Relaxed structures from a DFT study of these cases:
- W on In's site with added H near the interface of amorphous HfO2 on amorphous In3GaZn2O8
- W on In's site near the interface of amorphous HfO2 on amorphous In3GaZn2O8

They can include metastable forms and reference structures, such as a clean host or a free molecule. Learned potentials proposed many of the starting structures, and made any amorphous part.

A periodic cell (Ga10Hf40In29O160WZn20, charge +2, net moment 1 μB), relaxed in r2SCAN:
260
Lattice="11 0 0 0 11 0 0 0 26.6804" pbc="T T T"
O 7.889 0.951 -0.001
O 4.335 5.701 0.342
In 1.715 9.225 0.259
O 5.062 10.978 0.511
Ga 0.83 4.06 0.738
O 3.458 8.228 0.744
In 9.62 1.809 0.946
O 10.513 5.381 0.929
Zn 5.074 1.856 1.03
O 0.391 7.771 1.139
O 6.975 5.275 1.449
Zn 6.904 7.374 1.422
O 7.417 9.616 1.482
O 8.85 7.317 1.607
In 9.614 9.371 1.803
O 0.567 2.59 1.912
O 0.705 10.188 1.919
In 1.877 0.928 1.956
O 1.929 5.008 2.013
In 4.862 9.473 1.951
In 3.653 6.473 2.12
Zn 7.218 0.402 2.216
O 3.557 2.149 2.347
In 8.868 5.246 2.328
Ga 0.722 6.429 2.402
O 9.229 0.387 2.494
O 6.359 2.232 2.545
Zn 5.892 4.089 2.466
O 9.109 3.179 2.758
O 5.386 7.579 2.78
O 3.143 10.401 2.939
Zn 2.998 3.75 3.268
O 2.109 7.291 3.323
O 4.567 4.984 3.507
O 5.815 10.672 3.534
Zn 4.316 0.889 3.723
O 10.522 5.858 3.683
In 1.567 9.222 3.705
Zn 7.736 2.373 3.948
In 10.953 3.396 3.941
O 10.287 9.067 3.913
O 0.671 1.284 4.247
O 7.91 5.618 4.235
In 9.978 0.101 4.531
In 5.809 6.556 4.645
In 9.284 7.351 4.694
O 1.852 3.765 4.836
O 7.322 8.06 4.947
O 8.044 0.663 4.972
In 6.67 9.923 5.301
O 3.559 1.408 5.379
O 7.066 3.065 5.666
O 9.783 3.632 5.65
O 3.89 6.875 5.716
Ga 8.098 4.63 5.829
O 1.887 9.211 5.775
In 1.59 1.431 6.141
In 2.649 5.213 6.107
O 6.335 5.461 6.341
O 4.77 9.701 6.362
Ga 3.401 8.44 6.513
O 10.76 0.093 6.563
O 9.977 7.969 6.576
Ga 4.277 0.447 6.759
Zn 5.498 3.575 6.805
In 7.659 1.428 6.956
Zn 0.373 9.237 6.98
O 7.464 10.353 7.205
O 0.975 5.534 7.268
O 5.582 1.547 7.403
O 3.805 4.168 7.444
O 8.826 5.366 7.441
In 10.551 3.996 7.644
O 2.752 0.423 7.774
O 0.878 2.34 7.931
Ga 9.248 7.083 7.956
O 9.079 2.323 8.134
Zn 6.554 6.041 8.118
O 2.883 8.12 8.33
In 10.418 0.644 8.57
Zn 1.467 6.64 8.73
O 6.374 4.047 8.766
O 7.65 7.584 8.773
O 0.58 9.697 8.982
In 7.098 9.713 9.086
O 10.571 7.087 9.344
In 2.7 10.054 9.343
Zn 5.413 1.365 9.374
Zn 2.125 2.125 9.399
In 4.361 4.507 9.47
O 7.253 1.101 9.731
O 5.369 6.434 9.675
O 9.099 10.106 9.716
In 8.04 3.389 9.762
O 10.058 4.291 9.788
O 4.872 10.409 9.771
O 4.022 2.51 9.895
O 2.682 5.727 10.009
Ga 10.375 8.844 10.237
O 10.518 1.202 10.546
In 3.774 7.511 10.502
O 2.359 0.552 10.724
Ga 9.785 5.917 10.79
In 6.946 7.066 11.016
O 1.669 3.12 11.13
O 6.715 9.143 11.125
O 7.983 5.285 11.165
In 8.59 0.65 11.264
O 9.124 7.68 11.282
O 1.581 7.614 11.365
Ga 5.382 10.343 11.608
In 10.667 3.051 11.655
O 8.545 2.741 11.758
Zn 0.866 0.318 11.899
In 3.607 2.108 11.946
In 2.003 5.03 11.931
O 3.99 4.265 12.026
O 10.892 9.497 12.058
O 10.859 5.299 12.178
O 5.532 1.086 12.277
O 5.191 6.913 12.415
O 2.415 9.682 12.756
Zn 8.044 4.253 12.921
W 1.297 8.307 13.017
In 8.979 8.822 13.04
O 8.066 10.722 13.012
O 10.835 1.436 13.14
Ga 4.953 5.242 13.215
O 2.111 6.557 13.538
O 5.144 9.916 13.485
O 2.682 1.29 13.585
O 6.348 4.195 13.738
O 10.667 7.649 13.839
O 1.165 3.946 13.893
Zn 5.741 8.085 13.939
O 7.608 7.644 13.968
Hf 6.339 0.492 14.263
Zn 3.319 10.547 14.268
O 9.242 4.65 14.373
Hf 0.061 5.601 14.415
Zn 9.769 0.744 14.728
Hf 1.161 2.103 14.688
O 1.916 8.516 14.927
O 4.283 5.344 14.961
O 5.178 1.968 15.092
O 0.462 10.948 15.348
O 8.046 0.464 15.395
Zn 8.24 6.745 15.531
O 10.381 2.465 15.649
Hf 3.074 6.933 15.569
O 4.806 8.046 15.624
Hf 5.78 3.932 15.742
O 1.482 5.737 16.011
O 5.754 10.742 16.081
O 2.411 2.376 16.247
O 9.991 6.015 16.225
O 3.061 10.697 16.182
O 7.46 2.837 16.33
Hf 9.214 3.925 16.419
O 6.933 5.471 16.355
Hf 1.282 9.755 16.676
Hf 4.266 1.224 16.835
O 7.608 7.98 17.001
Hf 5.762 8.956 17.184
Hf 7.771 0.968 17.338
O 4.625 3.434 17.308
O 2.505 7.774 17.411
O 10.777 8.305 17.39
O 0.054 4.116 17.624
O 9.465 10.707 17.644
Hf 0.582 6.419 17.747
Hf 1.943 3.335 17.931
O 8.582 4.676 18.205
O 5.896 1.294 18.255
O 9.18 2.091 18.273
Hf 7.037 6.044 18.34
Hf 8.997 8.834 18.326
O 5.269 7.399 18.389
O 4.445 9.924 18.495
O 7.183 10.063 18.48
O 1.268 10.7 18.468
O 3.321 1.9 18.663
O 2.128 5.162 18.782
O 0.844 2.147 19.141
Hf 10.445 0.566 19.252
O 5.939 4.831 19.326
Hf 5.199 3.014 19.422
Hf 3.553 8.148 19.376
Hf 9.988 3.684 19.459
O 10.62 5.869 19.536
O 8.305 7.214 19.476
O 1.424 7.705 19.765
O 9.977 9.502 19.986
Hf 5.868 10.708 20.033
Hf 2.47 0.672 20.086
O 6.787 2.424 20.472
O 4.482 1.035 20.711
O 9.775 1.94 20.723
O 8.647 4.519 20.735
Hf 1.48 5.773 20.69
O 3.588 6.591 20.668
O 2.68 9.699 20.725
O 5.057 9.049 20.894
O 0.606 0.182 21.009
O 4.263 3.686 21.13
O 0.426 3.993 21.063
Hf 9.243 6.359 21.162
Hf 0.662 9.071 21.21
O 7.306 10.659 21.374
O 2.266 1.926 21.711
O 0.057 6.974 21.911
Hf 7.447 3.452 21.983
Hf 0.282 2.135 22.089
O 7.976 7.625 22.095
Hf 4.378 5.485 22.212
O 6.389 5.183 22.39
Hf 4.118 2.139 22.644
O 2.239 5.629 22.561
Hf 3.881 9.114 22.585
Hf 8.163 9.537 22.68
O 1.935 8.554 22.824
O 10.177 9.401 22.801
O 4.169 0.013 23.107
O 8.84 5.384 23.098
O 6.159 2.338 23.247
O 8.857 2.612 23.282
O 4.788 7.355 23.274
O 4.012 4.041 23.616
O 0.576 0.659 23.728
O 0.414 3.236 23.819
Hf 7.232 6.58 23.809
Hf 1.329 6.861 23.85
O 7.244 8.641 24.283
O 8.585 10.922 24.278
Hf 9.704 4.192 24.54
O 3.192 1.82 24.552
Hf 7.483 1.709 24.698
Hf 10.48 10.239 24.699
O 6.11 0.177 24.925
O 10.909 5.894 24.92
O 3.721 9.175 24.862
O 5.734 5.775 25.004
O 2.783 6.289 25.074
Hf 4.106 0.098 25.249
O 0.561 8.488 25.247
Hf 1.158 1.882 25.265
O 8.043 3.498 25.518
O 8.372 6.263 25.519
Hf 3.86 4.287 25.59
Hf 4.466 7.36 25.599
Hf 7.258 9.874 26.083
O 10.829 0.553 26.212
O 10.591 3.114 26.201
O 9.271 9.135 26.229
O 5.316 3.11 26.3
O 2.169 3.486 26.287
Zn 6.759 4.692 26.31
Hf 10.011 7.1 26.36
O 2.372 0.283 26.505
O 6.014 8.274 26.581

A periodic cell (Ga10Hf40In29O160WZn20, charge +2, net moment 1 μB), relaxed in r2SCAN:
260
Lattice="11 0 0 0 11 0 0 0 26.6804" pbc="T T T"
O 7.899 0.965 0.001
O 4.341 5.719 0.344
In 1.719 9.237 0.259
O 5.072 10.99 0.513
Ga 0.833 4.069 0.745
O 3.461 8.243 0.745
O 10.51 5.387 0.929
In 9.626 1.817 0.954
Zn 5.078 1.864 1.041
O 0.395 7.78 1.145
O 6.983 5.285 1.45
Zn 6.908 7.383 1.432
O 7.417 9.631 1.49
O 8.853 7.325 1.642
In 9.616 9.382 1.802
In 1.886 0.939 1.949
O 0.574 2.6 1.924
O 0.705 10.202 1.914
O 1.934 5.024 2.006
In 4.868 9.483 1.953
In 3.653 6.489 2.12
Zn 7.218 0.413 2.231
In 8.87 5.232 2.33
O 3.565 2.155 2.363
Ga 0.722 6.434 2.407
O 9.23 0.393 2.495
Zn 5.894 4.096 2.455
O 6.371 2.244 2.551
O 9.115 3.172 2.779
O 5.384 7.588 2.782
O 3.142 10.411 2.935
Zn 3.001 3.766 3.263
O 2.106 7.302 3.324
O 4.576 4.991 3.499
O 5.806 10.682 3.542
Zn 4.298 0.889 3.749
O 10.52 5.848 3.68
In 1.564 9.233 3.693
O 10.286 9.074 3.915
Zn 7.724 2.385 3.974
In 10.966 3.391 3.963
O 0.671 1.277 4.265
O 7.901 5.583 4.252
In 9.961 0.109 4.525
In 5.799 6.538 4.648
In 9.259 7.345 4.641
O 1.865 3.8 4.824
O 7.307 8.046 4.924
O 8.027 0.662 4.973
In 6.66 9.908 5.298
O 3.542 1.387 5.414
O 7.049 3.046 5.714
O 9.782 3.601 5.667
O 3.88 6.867 5.707
O 1.886 9.242 5.766
Ga 8.083 4.603 5.852
In 2.674 5.189 6.138
In 1.57 1.311 6.17
O 6.324 5.462 6.367
O 4.766 9.687 6.364
O 9.948 7.887 6.543
Ga 3.386 8.43 6.51
O 10.717 0.058 6.563
Ga 4.281 0.427 6.786
Zn 5.498 3.561 6.902
Zn 0.327 9.182 6.916
In 7.66 1.387 6.974
O 7.493 10.303 7.191
O 1.009 5.479 7.319
O 5.585 1.52 7.441
O 3.817 4.217 7.547
O 8.793 5.258 7.493
In 10.577 3.949 7.645
O 2.765 0.392 7.817
O 0.865 2.271 7.945
Ga 9.194 6.999 7.91
Zn 6.447 6.06 8.137
O 9.055 2.274 8.196
O 2.889 8.076 8.312
In 10.42 0.586 8.601
O 6.333 4.026 8.825
Zn 1.514 6.609 8.76
O 7.644 7.547 8.788
O 0.593 9.656 8.884
In 7.171 9.693 9.1
O 10.523 6.975 9.253
Zn 5.409 1.304 9.414
Zn 2.14 2.044 9.396
In 2.682 9.984 9.368
In 4.328 4.496 9.6
O 7.211 0.84 9.722
In 8.077 3.507 9.722
O 5.38 6.406 9.745
O 10.107 4.279 9.79
O 9.197 10.028 9.763
O 4.021 2.461 9.911
O 4.796 10.343 9.853
Ga 10.473 8.696 10.111
O 2.653 5.835 10.194
O 10.522 1.159 10.586
In 3.86 7.546 10.612
O 2.309 0.484 10.745
Ga 9.857 5.939 10.806
O 1.688 3.069 11.136
In 7.011 7.083 11.052
O 6.725 9.121 11.127
O 8.061 5.331 11.171
O 1.019 7.968 11.195
In 8.582 0.636 11.262
O 9.258 7.748 11.327
In 10.645 3.057 11.596
Ga 5.408 10.326 11.644
O 8.484 2.744 11.674
Zn 0.883 0.434 12.014
In 3.594 2.028 11.957
O 4.042 4.215 12.02
In 2.027 4.929 12.041
O 10.871 5.24 12.187
O 5.526 1.087 12.284
O 5.226 6.92 12.429
O 2.804 9.316 12.614
O 0.028 9.795 12.81
Zn 8.069 4.232 12.915
W 1.285 8.398 12.964
O 8.062 10.723 13.015
In 9.058 8.844 13.13
O 10.789 1.604 13.177
Ga 4.969 5.246 13.211
O 2.085 6.639 13.403
O 2.574 1.106 13.526
O 5.246 9.931 13.538
O 6.372 4.222 13.742
O 1.287 3.98 13.919
O 7.646 7.623 13.942
O 10.691 7.551 13.867
Zn 5.792 8.087 13.962
Hf 6.372 0.526 14.274
Zn 3.332 10.405 14.268
O 9.232 4.65 14.382
Hf 0.052 5.603 14.414
Zn 9.797 0.819 14.734
Hf 1.192 2.125 14.722
O 4.275 5.407 14.939
O 1.93 8.669 14.914
O 5.164 1.999 15.077
O 0.488 0.092 15.449
O 8.089 0.497 15.397
Zn 8.257 6.753 15.534
Hf 3.061 7.03 15.521
O 4.814 8.102 15.624
O 10.445 2.55 15.674
Hf 5.786 3.964 15.743
O 1.487 5.832 15.971
O 5.816 10.804 16.12
O 2.465 2.434 16.247
O 9.989 6.015 16.242
O 3.101 10.737 16.195
O 7.459 2.858 16.322
Hf 9.219 3.95 16.439
O 6.928 5.503 16.367
Hf 1.3 9.819 16.688
Hf 4.294 1.257 16.841
O 7.627 8.016 16.989
Hf 5.782 8.991 17.195
Hf 7.779 0.985 17.34
O 4.665 3.467 17.326
O 2.535 7.807 17.394
O 10.798 8.339 17.384
O 0.082 4.165 17.64
Hf 0.603 6.452 17.739
O 9.475 10.735 17.658
Hf 1.963 3.365 17.942
O 8.585 4.7 18.221
O 5.917 1.323 18.28
O 9.197 2.127 18.258
Hf 9.016 8.856 18.326
Hf 7.041 6.072 18.352
O 5.293 7.433 18.397
O 4.465 9.952 18.507
O 7.201 10.083 18.495
O 1.292 10.729 18.497
O 3.339 1.932 18.672
O 2.153 5.196 18.777
O 0.857 2.176 19.142
Hf 10.46 0.596 19.258
Hf 5.219 3.045 19.435
O 5.952 4.869 19.359
Hf 3.571 8.177 19.378
Hf 10.005 3.715 19.462
O 10.635 5.904 19.538
O 8.316 7.242 19.478
O 1.443 7.736 19.759
O 9.996 9.524 19.988
Hf 5.885 10.736 20.044
Hf 2.486 0.7 20.096
O 6.804 2.456 20.487
O 4.497 1.063 20.723
O 9.789 1.968 20.72
O 8.669 4.544 20.747
Hf 1.495 5.803 20.688
O 3.602 6.622 20.674
O 2.696 9.725 20.734
O 5.073 9.075 20.903
O 0.617 0.211 21.019
O 4.269 3.71 21.137
O 0.445 4.019 21.062
Hf 9.258 6.386 21.163
Hf 0.677 9.099 21.211
O 7.322 10.687 21.385
O 2.278 1.952 21.722
O 0.072 7 21.912
Hf 7.465 3.482 21.997
Hf 0.293 2.162 22.094
O 7.986 7.644 22.1
Hf 4.389 5.507 22.216
O 6.399 5.207 22.399
O 2.25 5.652 22.56
Hf 3.893 9.136 22.59
Hf 4.131 2.164 22.652
Hf 8.174 9.556 22.685
O 1.945 8.576 22.829
O 10.188 9.421 22.803
O 4.178 0.035 23.113
O 8.85 5.403 23.107
O 6.173 2.362 23.256
O 8.876 2.629 23.287
O 4.798 7.375 23.281
O 4.023 4.064 23.623
O 0.583 0.678 23.733
O 0.427 3.258 23.826
Hf 7.241 6.6 23.816
Hf 1.338 6.881 23.851
O 7.254 8.66 24.29
O 8.597 10.937 24.284
Hf 9.715 4.21 24.547
O 3.204 1.842 24.56
Hf 7.498 1.723 24.7
Hf 10.489 10.255 24.703
O 6.121 0.194 24.928
O 10.917 5.913 24.925
O 3.731 9.194 24.867
O 5.743 5.793 25.009
O 2.789 6.307 25.076
Hf 4.116 0.117 25.253
Hf 1.167 1.897 25.27
O 0.567 8.504 25.251
O 8.051 3.513 25.521
O 8.378 6.279 25.53
Hf 3.863 4.304 25.597
Hf 4.474 7.376 25.601
Hf 7.262 9.889 26.09
O 10.839 0.566 26.218
O 10.598 3.123 26.208
O 9.276 9.145 26.239
O 5.316 3.13 26.32
O 2.174 3.499 26.295
Zn 6.764 4.704 26.309
Hf 10.018 7.11 26.366
O 2.38 0.299 26.508
O 6.022 8.286 26.587

A periodic cell (Ga10Hf40In29O160WZn20, charge +2, net moment 1 μB), relaxed in r2SCAN:
260
Lattice="11 0 0 0 11 0 0 0 26.6804" pbc="T T T"
O 4.361 5.741 0.331
In 1.74 9.251 0.285
O 5.088 0.012 0.543
O 3.491 8.257 0.744
Ga 0.834 4.081 0.762
O 10.521 5.398 0.927
In 9.634 1.824 0.966
Zn 5.084 1.886 1.083
O 0.431 7.774 1.144
O 7 5.299 1.443
Zn 6.924 7.398 1.437
O 7.439 9.646 1.491
O 8.872 7.342 1.602
In 9.636 9.39 1.818
O 0.588 2.606 1.931
O 0.722 10.191 1.944
In 1.884 0.937 2.001
O 1.95 5.037 2.012
In 4.872 9.497 1.974
In 3.674 6.497 2.115
Zn 7.229 0.408 2.267
In 8.889 5.261 2.331
O 3.571 2.151 2.4
Ga 0.748 6.45 2.426
O 9.244 0.401 2.512
Zn 5.941 4.111 2.487
O 6.401 2.252 2.554
O 9.131 3.191 2.761
O 5.401 7.599 2.784
O 3.146 10.401 2.972
Zn 3.02 3.78 3.276
O 2.14 7.31 3.335
O 4.593 5.006 3.494
O 5.813 10.685 3.564
O 10.53 5.884 3.685
Zn 4.301 0.882 3.787
In 1.583 9.225 3.761
O 10.303 9.068 3.927
Zn 7.771 2.379 3.968
In 10.974 3.388 3.959
O 7.909 5.615 4.231
O 0.678 1.27 4.271
In 9.972 0.094 4.553
In 5.794 6.565 4.66
In 9.271 7.355 4.688
O 1.862 3.814 4.817
O 7.312 8.063 4.941
O 8.04 0.656 4.985
In 6.657 9.919 5.335
O 3.531 1.349 5.443
O 9.789 3.642 5.643
O 7.069 3.054 5.671
Ga 8.091 4.623 5.828
O 3.884 6.862 5.767
O 1.889 9.159 5.842
In 2.63 5.211 6.146
In 1.57 1.334 6.188
O 6.323 5.45 6.334
O 4.764 9.666 6.404
O 10.748 0.044 6.575
O 9.942 7.95 6.575
Ga 3.403 8.405 6.615
Ga 4.258 0.4 6.842
Zn 5.487 3.547 6.786
In 7.633 1.409 6.98
Zn 0.352 9.188 7.014
O 7.471 10.331 7.226
O 5.564 1.538 7.404
O 3.801 4.137 7.442
O 8.807 5.331 7.444
O 0.988 5.519 7.35
In 10.55 3.975 7.648
O 2.717 0.351 7.833
O 0.859 2.304 7.932
Ga 9.193 7.057 7.94
O 9.094 2.304 8.097
Zn 6.527 5.998 8.124
O 2.93 8.059 8.453
In 10.371 0.603 8.578
O 6.373 4.024 8.748
Zn 1.452 6.626 8.834
O 7.603 7.547 8.782
O 0.547 9.663 8.997
In 6.994 9.658 9.089
O 10.49 7.04 9.315
Zn 5.405 1.307 9.402
Zn 2.118 2.042 9.372
In 2.708 9.971 9.442
In 4.367 4.418 9.459
O 4.934 10.377 9.609
O 7.268 1.191 9.702
In 8.031 3.34 9.746
O 5.369 6.354 9.713
O 9.019 10.054 9.731
O 10.045 4.239 9.789
O 3.991 2.443 9.893
O 2.686 5.623 10.09
Ga 10.342 8.812 10.223
O 10.437 1.154 10.552
In 3.808 7.311 10.629
O 2.311 0.517 10.735
Ga 9.796 5.881 10.772
In 6.98 7.036 11.029
O 1.62 2.985 11.143
O 1.364 7.612 11.089
O 6.582 9.059 11.143
O 8.006 5.263 11.179
In 8.493 0.598 11.259
O 9.162 7.673 11.325
O 3.43 9.107 11.497
Ga 5.084 10.101 11.599
In 10.603 2.995 11.651
O 8.492 2.699 11.766
Zn 0.802 0.339 11.884
In 3.558 1.948 11.945
In 2.025 4.824 11.969
O 4.012 4.086 12.075
O 10.938 9.555 12.072
O 5.407 0.88 12.234
O 10.866 5.227 12.155
O 5.232 6.795 12.448
W 1.295 8.211 12.776
Zn 8.045 4.212 12.921
O 8.065 10.688 13.042
In 9.044 8.815 13.087
O 10.764 1.408 13.161
Ga 4.966 5.125 13.211
O 2.202 6.457 13.357
O 2.568 0.981 13.537
O 5.167 9.825 13.616
O 6.376 4.137 13.784
O 10.797 7.575 13.755
O 1.173 3.812 13.882
O 7.673 7.61 13.989
Zn 5.796 8.002 13.963
Hf 6.299 0.422 14.24
Hf 0.083 5.506 14.325
O 2.358 8.72 14.276
Zn 3.365 10.4 14.343
O 9.288 4.522 14.36
Zn 9.726 0.648 14.724
Hf 1.132 1.955 14.702
O 4.282 5.308 14.95
O 5.166 1.94 15.092
Hf 3.08 6.948 15.308
O 8.002 0.429 15.426
O 0.43 10.832 15.352
Zn 8.259 6.745 15.579
O 10.393 2.351 15.695
O 4.831 7.961 15.661
Hf 5.78 3.92 15.771
O 1.517 5.74 15.849
O 10.028 6.011 16.129
O 5.713 10.728 16.112
O 2.414 2.335 16.221
O 3.016 10.677 16.267
O 7.47 2.848 16.357
Hf 9.263 3.873 16.394
O 6.897 5.496 16.358
Hf 4.262 1.194 16.841
Hf 1.247 9.776 16.824
O 2.257 7.88 17.016
O 7.615 7.988 17.034
Hf 5.765 8.945 17.186
Hf 7.785 0.989 17.349
O 4.575 3.433 17.314
O 10.701 8.311 17.419
O 0.114 4.142 17.552
Hf 0.598 6.434 17.593
O 9.483 10.753 17.699
Hf 2.013 3.363 17.884
O 8.657 4.747 18.143
O 5.906 1.312 18.272
O 9.197 2.154 18.275
Hf 7.08 6.05 18.336
O 5.277 7.429 18.442
Hf 8.985 8.87 18.389
O 4.478 9.95 18.529
O 7.19 10.091 18.494
O 1.248 10.736 18.552
O 3.325 1.903 18.675
O 2.164 5.228 18.69
O 0.859 2.219 19.129
Hf 10.441 0.645 19.295
O 5.984 4.811 19.286
Hf 5.206 3.024 19.435
Hf 10.058 3.759 19.423
O 10.697 5.95 19.473
O 8.317 7.236 19.5
Hf 3.717 8.236 19.556
O 1.595 7.819 19.763
O 10.001 9.536 20.031
Hf 5.901 10.787 20.038
Hf 2.472 0.755 20.15
O 6.806 2.408 20.473
Hf 1.551 5.848 20.622
O 4.495 1.084 20.739
O 9.783 2.042 20.732
O 8.667 4.571 20.674
O 3.677 6.565 20.671
O 2.721 9.818 20.825
O 5.074 9.085 20.943
O 0.597 0.266 21.049
O 0.454 4.078 21.046
Hf 9.309 6.389 21.144
O 4.313 3.722 21.151
Hf 0.711 9.134 21.221
O 7.329 10.663 21.378
O 2.281 2.007 21.756
O 0.127 7.043 21.852
Hf 7.517 3.467 21.953
Hf 0.285 2.225 22.121
O 8.043 7.641 22.099
Hf 4.425 5.516 22.257
O 6.444 5.197 22.391
O 2.268 5.668 22.525
Hf 4.155 2.19 22.678
Hf 3.897 9.191 22.677
Hf 8.218 9.552 22.681
O 10.233 9.425 22.818
O 1.969 8.6 22.859
O 8.911 5.399 23.063
O 4.201 0.089 23.153
O 6.211 2.373 23.238
O 8.921 2.642 23.276
O 4.808 7.403 23.287
O 4.042 4.074 23.642
O 0.593 0.714 23.747
O 0.45 3.301 23.848
Hf 7.299 6.59 23.807
Hf 1.368 6.877 23.834
O 7.3 8.655 24.282
O 8.627 10.941 24.271
O 3.225 1.879 24.599
Hf 9.723 4.247 24.569
Hf 7.533 1.725 24.686
Hf 10.521 10.267 24.715
O 6.146 0.208 24.942
O 10.96 5.928 24.927
O 3.771 9.232 24.885
O 5.783 5.815 24.997
O 2.824 6.317 25.054
Hf 4.142 0.16 25.301
Hf 1.176 1.915 25.291
O 0.599 8.518 25.263
O 8.045 3.523 25.498
O 8.447 6.24 25.492
Hf 3.859 4.311 25.614
Hf 4.511 7.387 25.599
Hf 7.297 9.901 26.092
O 10.863 0.571 26.235
O 10.597 3.13 26.216
O 9.303 9.158 26.236
O 5.309 3.146 26.35
O 2.172 3.525 26.311
Zn 6.757 4.694 26.315
Hf 10.058 7.13 26.368
O 2.398 0.316 26.538
O 6.057 8.297 26.577
O 7.934 0.972 26.664
